Computed properties of Mo2CrRhN (P4/mmm)

This crystal was derived from Mo2CrPtN (P4/mmm; itself a constructed crystal) by replacing Pt by Rh.

How was it computed?
VASP relaxed the cell in PBEsol, with PBE PAW potentials (N, Cr_pv, Mo_sv, Rh_pv), a 520 eV cutoff, Gaussian smearing of 0.1 eV. A copy was also relaxed with the machine-learned potential MACE-MPA-0.

Computing times, on virtual CPUs of a shared Intel Xeon server
Method | k-points | One run
PBEsol (VASP) | 10×10×10 | not given
MN15-L (VASP) | 10×10×10 | not given
TPSS (Quantum ESPRESSO) | 10×10×10 | 4.4 min on 16 CPUs
HSE06 (VASP) | 8×8×8 | not given
MACE-MPA-0 | n/a | under 1 s on 1 CPU
PBEsol+DMFT (w2dynamics) | 16×14×14 | not given
One run is the wall time to compute the 5-atom cell from scratch, at fixed geometry with those k-points, plus any analysis of its bands, orbitals and charges, which differs between methods. HSE06 (VASP) takes its exact exchange from every second k-point along each axis. DMFT's k-points and times are for primitive cells, which can have fewer atoms, and one run covers its bands and all the iterations of its loop.

A machine-learned potential finds that this structure, once disturbed, distorts and gains at least 29 meV per atom. The anisotropy is the energy with the spins across an axis, as a mean over such directions, less that with them along it. Here that axis is the crystal's main axis of symmetry. It is the spin-orbit part alone, with no dipolar or shape energy, for a perfectly ordered crystal at 0 K, from the magnetic force theorem on a finer k-mesh than the one listed (in the first method, 16×16×17). In tests on 17 metals, PBEsol gave the measured sign for 16, but came within a factor of two for only 10. Bulk Mo2CrRhN was computed with parallel spins. At its relaxed geometry under PBEsol, the lower of two antiparallel starts ends within 15 meV per magnetic atom, so the true order is left open.

Where are the atoms?
data_Mo2CrRhN
_symmetry_space_group_name_H-M 'P4/mmm'
_symmetry_Int_Tables_number 123
_cell_length_a 4.039
_cell_length_b 4.039
_cell_length_c 3.809
_cell_angle_alpha 90
_cell_angle_beta 90
_cell_angle_gamma 90
loop_
_atom_site_label
_atom_site_fract_x
_atom_site_fract_y
_atom_site_fract_z
N1 0 0 0.5
Cr1 0 0 0
Mo1 0 0.5 0.5
Rh1 0.5 0.5 0

What does the calculation predict?
Property | Method and value
Formation energy (eV/atom) | PBEsol gives −0.283, MACE-MPA-0 gives −0.232
Spin moment per atom (μB) | PBEsol gives 0.13
Volume per atom (Å³) | PBEsol gives 12.43, MACE-MPA-0 gives 12.87
Magnetocrystalline anisotropy (positive for an easy axis), in meV/atom | PBEsol gives −0.026

It has no band gap in PBEsol, and the states at the Fermi level are mainly Mo d and Cr d. RPA@PBEsol in the program VASP has no result, as its orbitals don't keep the cell's spin state. Dynamical mean-field theory (PBEsol+DMFT in w2dynamics; U = 5.7 eV and J = 0.7 eV on Cr d; U = 3.7 eV and J = 0.53 eV on Mo d; U = 4.5 eV and J = 0.67 eV on Rh d; a static U of 6 eV on N p) describes the paramagnet at 600 K. Such results depend on U and J, and some true Mott insulators stay metals. The paramagnet is a Fermi liquid. It has a mass enhancement of 1.5 and unscreened d moments of up to 0.8 μB.

What is known of its stability?
At 0 K, PBEsol finds it unstable, with imaginary vibration at the zone centre (down to 97i cm⁻¹).